Relaxed structures: Fr3CsPt2H4

Biaxial strain was applied to Fr3CsPt2H4 in the (100) plane. Positive strain is tensile. Indices refer to the conventional cell of the ordered crystal (Amm2). On the tetragonal axes of the simpler crystal in which Cs and Fr aren't told apart, (100) is of the type {110}. The atoms and the rest of the lattice relaxed, so that the only stress is the imposed one.

Fr3CsPt2H4 (Amm2), relaxed in HSE06 (our DFT code):
{"group": "Amm2", "cell": {"a": 6.424, "b": 6.426, "c": 13.599}, "sites": [["Cs", "2b", 0.5, 0, 0.865], ["Fr", "2a", 0, 0, 0.3626], ["Fr", "2a", 0, 0, 0.637], ["Fr", "2b", 0.5, 0, 0.1355], ["H", "2a", 0, 0, 0.1214], ["H", "2a", 0, 0, 0.8762], ["H", "2b", 0.5, 0, 0.3785], ["H", "2b", 0.5, 0, 0.6239], ["Pt", "2a", 0, 0, 0.9988], ["Pt", "2b", 0.5, 0, 0.5011]]}

Fr3CsPt2H4 (Amm2), relaxed in LDA (VASP):
{"group": "Amm2", "cell": {"a": 6.101, "b": 6.102, "c": 12.985}, "sites": [["Cs", "2b", 0.5, 0, 0.8616], ["Fr", "2a", 0, 0, 0.3597], ["Fr", "2a", 0, 0, 0.6397], ["Fr", "2b", 0.5, 0, 0.1378], ["H", "2a", 0, 0, 0.1265], ["H", "2a", 0, 0, 0.8709], ["H", "2b", 0.5, 0, 0.3737], ["H", "2b", 0.5, 0, 0.6296], ["Pt", "2a", 0, 0, 0.9987], ["Pt", "2b", 0.5, 0, 0.5016]]}

Fr3CsPt2H4 (Amm2), relaxed in r2SCAN+SOC (our DFT code):
{"group": "Amm2", "cell": {"a": 6.355, "b": 6.356, "c": 13.518}, "sites": [["Cs", "2b", 0.5, 0, 0.8645], ["Fr", "2a", 0, 0, 0.362], ["Fr", "2a", 0, 0, 0.6377], ["Fr", "2b", 0.5, 0, 0.1363], ["H", "2a", 0, 0, 0.1213], ["H", "2a", 0, 0, 0.8757], ["H", "2b", 0.5, 0, 0.3785], ["H", "2b", 0.5, 0, 0.6243], ["Pt", "2a", 0, 0, 0.9986], ["Pt", "2b", 0.5, 0, 0.5013]]}

Fr3CsPt2H4 (Amm2), relaxed in r2SCAN-L (VASP):
{"group": "Amm2", "cell": {"a": 6.371, "b": 6.372, "c": 13.478}, "sites": [["Cs", "2b", 0.5, 0, 0.8639], ["Fr", "2a", 0, 0, 0.361], ["Fr", "2a", 0, 0, 0.6385], ["Fr", "2b", 0.5, 0, 0.1376], ["H", "2a", 0, 0, 0.1223], ["H", "2a", 0, 0, 0.8742], ["H", "2b", 0.5, 0, 0.3773], ["H", "2b", 0.5, 0, 0.6256], ["Pt", "2a", 0, 0, 0.9983], ["Pt", "2b", 0.5, 0, 0.5013]]}

Fr3CsPt2H4 (Amm2), relaxed in HISS (our DFT code):
{"group": "Amm2", "cell": {"a": 6.385, "b": 6.386, "c": 13.488}, "sites": [["Cs", "2b", 0.5, 0, 0.8649], ["Fr", "2a", 0, 0, 0.3621], ["Fr", "2a", 0, 0, 0.6375], ["Fr", "2b", 0.5, 0, 0.1362], ["H", "2a", 0, 0, 0.1218], ["H", "2a", 0, 0, 0.875], ["H", "2b", 0.5, 0, 0.3779], ["H", "2b", 0.5, 0, 0.6249], ["Pt", "2a", 0, 0, 0.9984], ["Pt", "2b", 0.5, 0, 0.5013]]}

Fr3CsPt2H4 (Amm2), -1.5% biaxial strain in the (100) plane, relaxed in HSE06 (our DFT code):
{"group": "Amm2", "cell": {"a": 6.447, "b": 6.324, "c": 13.475}, "sites": [["Cs", "2b", 0.5, 0, 0.1352], ["Fr", "2a", 0, 0, 0.3623], ["Fr", "2a", 0, 0, 0.6382], ["Fr", "2b", 0.5, 0, 0.8633], ["H", "2a", 0, 0, 0.1253], ["H", "2a", 0, 0, 0.8781], ["H", "2b", 0.5, 0, 0.3749], ["H", "2b", 0.5, 0, 0.6223], ["Pt", "2a", 0, 0, 0.0017], ["Pt", "2b", 0.5, 0, 0.4987]]}

Fr3CsPt2H4 (Amm2), -1.5% biaxial strain in the (100) plane, relaxed in PBEsol (our DFT code):
{"group": "Amm2", "cell": {"a": 6.239, "b": 6.126, "c": 13.104}, "sites": [["Cs", "2b", 0.5, 0, 0.8625], ["Fr", "2a", 0, 0, 0.3603], ["Fr", "2a", 0, 0, 0.6393], ["Fr", "2b", 0.5, 0, 0.1376], ["H", "2a", 0, 0, 0.1257], ["H", "2a", 0, 0, 0.8722], ["H", "2b", 0.5, 0, 0.3743], ["H", "2b", 0.5, 0, 0.6281], ["Pt", "2a", 0, 0, 0.999], ["Pt", "2b", 0.5, 0, 0.5011]]}

Fr3CsPt2H4 (Amm2), -1.5% biaxial strain in the (100) plane, relaxed in r2SCAN (our DFT code):
{"group": "Amm2", "cell": {"a": 6.401, "b": 6.278, "c": 13.317}, "sites": [["Cs", "2b", 0.5, 0, 0.1371], ["Fr", "2a", 0, 0, 0.3608], ["Fr", "2a", 0, 0, 0.6397], ["Fr", "2b", 0.5, 0, 0.8622], ["H", "2a", 0, 0, 0.126], ["H", "2a", 0, 0, 0.8767], ["H", "2b", 0.5, 0, 0.3739], ["H", "2b", 0.5, 0, 0.6235], ["Pt", "2a", 0, 0, 0.0013], ["Pt", "2b", 0.5, 0, 0.4988]]}

Fr3CsPt2H4 (Amm2), -1.5% biaxial strain in the (100) plane, relaxed in r2SCAN+SOC (our DFT code):
{"group": "Amm2", "cell": {"a": 6.388, "b": 6.261, "c": 13.32}, "sites": [["Cs", "2b", 0.5, 0, 0.1371], ["Fr", "2a", 0, 0, 0.361], ["Fr", "2a", 0, 0, 0.6394], ["Fr", "2b", 0.5, 0, 0.8624], ["H", "2a", 0, 0, 0.1258], ["H", "2a", 0, 0, 0.8769], ["H", "2b", 0.5, 0, 0.374], ["H", "2b", 0.5, 0, 0.6232], ["Pt", "2a", 0, 0, 0.0013], ["Pt", "2b", 0.5, 0, 0.4987]]}

Fr3CsPt2H4 (Amm2), -1.5% biaxial strain in the (100) plane, relaxed in r2SCAN-L (VASP):
{"group": "Amm2", "cell": {"a": 6.404, "b": 6.275, "c": 13.279}, "sites": [["Cs", "2b", 0.5, 0, 0.1381], ["Fr", "2a", 0, 0, 0.3601], ["Fr", "2a", 0, 0, 0.6403], ["Fr", "2b", 0.5, 0, 0.8615], ["H", "2a", 0, 0, 0.1269], ["H", "2a", 0, 0, 0.8756], ["H", "2b", 0.5, 0, 0.3729], ["H", "2b", 0.5, 0, 0.6245], ["Pt", "2a", 0, 0, 0.0012], ["Pt", "2b", 0.5, 0, 0.4988]]}

Fr3CsPt2H4 (Amm2), -1.5% biaxial strain in the (100) plane, relaxed in HISS (our DFT code):
{"group": "Amm2", "cell": {"a": 6.416, "b": 6.29, "c": 13.291}, "sites": [["Cs", "2b", 0.5, 0, 0.137], ["Fr", "2a", 0, 0, 0.3612], ["Fr", "2a", 0, 0, 0.6394], ["Fr", "2b", 0.5, 0, 0.8626], ["H", "2a", 0, 0, 0.1263], ["H", "2a", 0, 0, 0.8763], ["H", "2b", 0.5, 0, 0.3735], ["H", "2b", 0.5, 0, 0.6238], ["Pt", "2a", 0, 0, 0.0013], ["Pt", "2b", 0.5, 0, 0.4988]]}

Fr3CsPt2H4 (Amm2), +1.5% biaxial strain in the (100) plane, relaxed in HSE06 (our DFT code):
{"group": "Amm2", "cell": {"a": 6.374, "b": 6.517, "c": 13.886}, "sites": [["Cs", "2b", 0.5, 0, 0.8684], ["Fr", "2a", 0, 0, 0.3649], ["Fr", "2a", 0, 0, 0.6348], ["Fr", "2b", 0.5, 0, 0.1339], ["H", "2a", 0, 0, 0.1178], ["H", "2a", 0, 0, 0.8773], ["H", "2b", 0.5, 0, 0.3815], ["H", "2b", 0.5, 0, 0.622], ["Pt", "2a", 0, 0, 0.9976], ["Pt", "2b", 0.5, 0, 0.5017]]}

Fr3CsPt2H4 (Amm2), +1.5% biaxial strain in the (100) plane, relaxed in PBEsol (our DFT code):
{"group": "Amm2", "cell": {"a": 6.197, "b": 6.313, "c": 13.503}, "sites": [["Cs", "2b", 0.5, 0, 0.866], ["Fr", "2a", 0, 0, 0.3633], ["Fr", "2a", 0, 0, 0.6363], ["Fr", "2b", 0.5, 0, 0.1346], ["H", "2a", 0, 0, 0.1221], ["H", "2a", 0, 0, 0.8753], ["H", "2b", 0.5, 0, 0.3777], ["H", "2b", 0.5, 0, 0.6247], ["Pt", "2a", 0, 0, 0.9988], ["Pt", "2b", 0.5, 0, 0.5011]]}

Fr3CsPt2H4 (Amm2), +1.5% biaxial strain in the (100) plane, relaxed in r2SCAN (our DFT code):
{"group": "Amm2", "cell": {"a": 6.344, "b": 6.469, "c": 13.722}, "sites": [["Cs", "2b", 0.5, 0, 0.8664], ["Fr", "2a", 0, 0, 0.3633], ["Fr", "2a", 0, 0, 0.6364], ["Fr", "2b", 0.5, 0, 0.135], ["H", "2a", 0, 0, 0.1197], ["H", "2a", 0, 0, 0.8771], ["H", "2b", 0.5, 0, 0.3799], ["H", "2b", 0.5, 0, 0.6226], ["Pt", "2a", 0, 0, 0.9985], ["Pt", "2b", 0.5, 0, 0.5012]]}

Fr3CsPt2H4 (Amm2), +1.5% biaxial strain in the (100) plane, relaxed in r2SCAN+SOC (our DFT code):
{"group": "Amm2", "cell": {"a": 6.328, "b": 6.452, "c": 13.726}, "sites": [["Cs", "2b", 0.5, 0, 0.8663], ["Fr", "2a", 0, 0, 0.3635], ["Fr", "2a", 0, 0, 0.6362], ["Fr", "2b", 0.5, 0, 0.1348], ["H", "2a", 0, 0, 0.1193], ["H", "2a", 0, 0, 0.8772], ["H", "2b", 0.5, 0, 0.3803], ["H", "2b", 0.5, 0, 0.6226], ["Pt", "2a", 0, 0, 0.9983], ["Pt", "2b", 0.5, 0, 0.5014]]}

Fr3CsPt2H4 (Amm2), +1.5% biaxial strain in the (100) plane, relaxed in r2SCAN-L (VASP):
{"group": "Amm2", "cell": {"a": 6.342, "b": 6.467, "c": 13.684}, "sites": [["Cs", "2b", 0.5, 0, 0.8653], ["Fr", "2a", 0, 0, 0.3625], ["Fr", "2a", 0, 0, 0.6371], ["Fr", "2b", 0.5, 0, 0.1358], ["H", "2a", 0, 0, 0.1208], ["H", "2a", 0, 0, 0.8762], ["H", "2b", 0.5, 0, 0.3789], ["H", "2b", 0.5, 0, 0.6237], ["Pt", "2a", 0, 0, 0.9985], ["Pt", "2b", 0.5, 0, 0.5012]]}

Fr3CsPt2H4 (Amm2), +1.5% biaxial strain in the (100) plane, relaxed in HISS (our DFT code):
{"group": "Amm2", "cell": {"a": 6.356, "b": 6.482, "c": 13.695}, "sites": [["Cs", "2b", 0.5, 0, 0.8666], ["Fr", "2a", 0, 0, 0.3637], ["Fr", "2a", 0, 0, 0.6359], ["Fr", "2b", 0.5, 0, 0.1346], ["H", "2a", 0, 0, 0.12], ["H", "2a", 0, 0, 0.8767], ["H", "2b", 0.5, 0, 0.3797], ["H", "2b", 0.5, 0, 0.6231], ["Pt", "2a", 0, 0, 0.9984], ["Pt", "2b", 0.5, 0, 0.5013]]}

Fr3CsPt2H4 (Amm2), +3% biaxial strain in the (100) plane, relaxed in HSE06 (our DFT code):
{"group": "Amm2", "cell": {"a": 6.342, "b": 6.613, "c": 14.091}, "sites": [["Cs", "2b", 0.5, 0, 0.8702], ["Fr", "2a", 0, 0, 0.3666], ["Fr", "2a", 0, 0, 0.6333], ["Fr", "2b", 0.5, 0, 0.1323], ["H", "2a", 0, 0, 0.1159], ["H", "2a", 0, 0, 0.8787], ["H", "2b", 0.5, 0, 0.3834], ["H", "2b", 0.5, 0, 0.6204], ["Pt", "2a", 0, 0, 0.9974], ["Pt", "2b", 0.5, 0, 0.5018]]}

Fr3CsPt2H4 (Amm2), +3% biaxial strain in the (100) plane, relaxed in PBEsol (our DFT code):
{"group": "Amm2", "cell": {"a": 6.174, "b": 6.406, "c": 13.702}, "sites": [["Cs", "2b", 0.5, 0, 0.8679], ["Fr", "2a", 0, 0, 0.365], ["Fr", "2a", 0, 0, 0.6347], ["Fr", "2b", 0.5, 0, 0.1331], ["H", "2a", 0, 0, 0.1202], ["H", "2a", 0, 0, 0.8768], ["H", "2b", 0.5, 0, 0.3796], ["H", "2b", 0.5, 0, 0.623], ["Pt", "2a", 0, 0, 0.9986], ["Pt", "2b", 0.5, 0, 0.5012]]}

Fr3CsPt2H4 (Amm2), +3% biaxial strain in the (100) plane, relaxed in r2SCAN (our DFT code):
{"group": "Amm2", "cell": {"a": 6.317, "b": 6.565, "c": 13.925}, "sites": [["Cs", "2b", 0.5, 0, 0.8682], ["Fr", "2a", 0, 0, 0.3649], ["Fr", "2a", 0, 0, 0.6349], ["Fr", "2b", 0.5, 0, 0.1335], ["H", "2a", 0, 0, 0.1177], ["H", "2a", 0, 0, 0.8785], ["H", "2b", 0.5, 0, 0.3817], ["H", "2b", 0.5, 0, 0.6211], ["Pt", "2a", 0, 0, 0.9982], ["Pt", "2b", 0.5, 0, 0.5013]]}

Fr3CsPt2H4 (Amm2), +3% biaxial strain in the (100) plane, relaxed in LDA (VASP):
{"group": "Amm2", "cell": {"a": 6.061, "b": 6.286, "c": 13.375}, "sites": [["Cs", "2b", 0.5, 0, 0.8648], ["Fr", "2a", 0, 0, 0.3627], ["Fr", "2a", 0, 0, 0.6369], ["Fr", "2b", 0.5, 0, 0.1346], ["H", "2a", 0, 0, 0.1236], ["H", "2a", 0, 0, 0.8748], ["H", "2b", 0.5, 0, 0.3767], ["H", "2b", 0.5, 0, 0.6256], ["Pt", "2a", 0, 0, 0.9993], ["Pt", "2b", 0.5, 0, 0.5011]]}

Fr3CsPt2H4 (Amm2), +3% biaxial strain in the (100) plane, relaxed in r2SCAN+SOC (our DFT code):
{"group": "Amm2", "cell": {"a": 6.299, "b": 6.547, "c": 13.928}, "sites": [["Cs", "2b", 0.5, 0, 0.8681], ["Fr", "2a", 0, 0, 0.3652], ["Fr", "2a", 0, 0, 0.6347], ["Fr", "2b", 0.5, 0, 0.1333], ["H", "2a", 0, 0, 0.1174], ["H", "2a", 0, 0, 0.8785], ["H", "2b", 0.5, 0, 0.3821], ["H", "2b", 0.5, 0, 0.6211], ["Pt", "2a", 0, 0, 0.998], ["Pt", "2b", 0.5, 0, 0.5015]]}

Fr3CsPt2H4 (Amm2), +3% biaxial strain in the (100) plane, relaxed in r2SCAN-L (VASP):
{"group": "Amm2", "cell": {"a": 6.314, "b": 6.562, "c": 13.886}, "sites": [["Cs", "2b", 0.5, 0, 0.8672], ["Fr", "2a", 0, 0, 0.3641], ["Fr", "2a", 0, 0, 0.6357], ["Fr", "2b", 0.5, 0, 0.1344], ["H", "2a", 0, 0, 0.1189], ["H", "2a", 0, 0, 0.8776], ["H", "2b", 0.5, 0, 0.3806], ["H", "2b", 0.5, 0, 0.6221], ["Pt", "2a", 0, 0, 0.9983], ["Pt", "2b", 0.5, 0, 0.5012]]}

Fr3CsPt2H4 (Amm2), +3% biaxial strain in the (100) plane, relaxed in HISS (our DFT code):
{"group": "Amm2", "cell": {"a": 6.327, "b": 6.577, "c": 13.898}, "sites": [["Cs", "2b", 0.5, 0, 0.8684], ["Fr", "2a", 0, 0, 0.3654], ["Fr", "2a", 0, 0, 0.6344], ["Fr", "2b", 0.5, 0, 0.133], ["H", "2a", 0, 0, 0.118], ["H", "2a", 0, 0, 0.878], ["H", "2b", 0.5, 0, 0.3815], ["H", "2b", 0.5, 0, 0.6215], ["Pt", "2a", 0, 0, 0.9981], ["Pt", "2b", 0.5, 0, 0.5015]]}

Fr3CsPt2H4 (Amm2), +3% biaxial strain in the (100) plane, other dimensions held, relaxed in HSE06 (our DFT code):
{"group": "Amm2", "cell": {"a": 6.419, "b": 6.613, "c": 14.091}, "sites": [["Cs", "2b", 0.5, 0, 0.8704], ["Fr", "2a", 0, 0, 0.3668], ["Fr", "2a", 0, 0, 0.633], ["Fr", "2b", 0.5, 0, 0.132], ["H", "2a", 0, 0, 0.116], ["H", "2a", 0, 0, 0.8788], ["H", "2b", 0.5, 0, 0.3833], ["H", "2b", 0.5, 0, 0.6204], ["Pt", "2a", 0, 0, 0.9975], ["Pt", "2b", 0.5, 0, 0.5018]]}

Fr3CsPt2H4 (Amm2), +3% biaxial strain in the (100) plane, other dimensions held, relaxed in PBEsol (our DFT code):
{"group": "Amm2", "cell": {"a": 6.219, "b": 6.406, "c": 13.702}, "sites": [["Cs", "2b", 0.5, 0, 0.868], ["Fr", "2a", 0, 0, 0.3651], ["Fr", "2a", 0, 0, 0.6346], ["Fr", "2b", 0.5, 0, 0.1329], ["H", "2a", 0, 0, 0.1202], ["H", "2a", 0, 0, 0.8768], ["H", "2b", 0.5, 0, 0.3795], ["H", "2b", 0.5, 0, 0.623], ["Pt", "2a", 0, 0, 0.9986], ["Pt", "2b", 0.5, 0, 0.5012]]}

Fr3CsPt2H4 (Amm2), +3% biaxial strain in the (100) plane, other dimensions held, relaxed in r2SCAN (our DFT code):
{"group": "Amm2", "cell": {"a": 6.371, "b": 6.565, "c": 13.925}, "sites": [["Cs", "2b", 0.5, 0, 0.8683], ["Fr", "2a", 0, 0, 0.365], ["Fr", "2a", 0, 0, 0.6347], ["Fr", "2b", 0.5, 0, 0.1333], ["H", "2a", 0, 0, 0.1179], ["H", "2a", 0, 0, 0.8785], ["H", "2b", 0.5, 0, 0.3816], ["H", "2b", 0.5, 0, 0.6211], ["Pt", "2a", 0, 0, 0.9983], ["Pt", "2b", 0.5, 0, 0.5013]]}

Fr3CsPt2H4 (Amm2), +3% biaxial strain in the (100) plane, other dimensions held, relaxed in r2SCAN+SOC (our DFT code):
{"group": "Amm2", "cell": {"a": 6.355, "b": 6.547, "c": 13.928}, "sites": [["Cs", "2b", 0.5, 0, 0.8682], ["Fr", "2a", 0, 0, 0.3653], ["Fr", "2a", 0, 0, 0.6345], ["Fr", "2b", 0.5, 0, 0.1331], ["H", "2a", 0, 0, 0.1175], ["H", "2a", 0, 0, 0.8786], ["H", "2b", 0.5, 0, 0.3821], ["H", "2b", 0.5, 0, 0.6211], ["Pt", "2a", 0, 0, 0.9981], ["Pt", "2b", 0.5, 0, 0.5015]]}

Fr3CsPt2H4 (Amm2), +3% biaxial strain in the (100) plane, other dimensions held, relaxed in r2SCAN-L (VASP):
{"group": "Amm2", "cell": {"a": 6.37, "b": 6.562, "c": 13.886}, "sites": [["Cs", "2b", 0.5, 0, 0.8672], ["Fr", "2a", 0, 0, 0.3642], ["Fr", "2a", 0, 0, 0.6356], ["Fr", "2b", 0.5, 0, 0.1342], ["H", "2a", 0, 0, 0.1191], ["H", "2a", 0, 0, 0.8777], ["H", "2b", 0.5, 0, 0.3805], ["H", "2b", 0.5, 0, 0.622], ["Pt", "2a", 0, 0, 0.9985], ["Pt", "2b", 0.5, 0, 0.5011]]}

Fr3CsPt2H4 (Amm2), +3% biaxial strain in the (100) plane, other dimensions held, relaxed in HISS (our DFT code):
{"group": "Amm2", "cell": {"a": 6.384, "b": 6.577, "c": 13.898}, "sites": [["Cs", "2b", 0.5, 0, 0.8685], ["Fr", "2a", 0, 0, 0.3656], ["Fr", "2a", 0, 0, 0.6342], ["Fr", "2b", 0.5, 0, 0.1328], ["H", "2a", 0, 0, 0.1181], ["H", "2a", 0, 0, 0.8781], ["H", "2b", 0.5, 0, 0.3815], ["H", "2b", 0.5, 0, 0.6215], ["Pt", "2a", 0, 0, 0.9982], ["Pt", "2b", 0.5, 0, 0.5014]]}
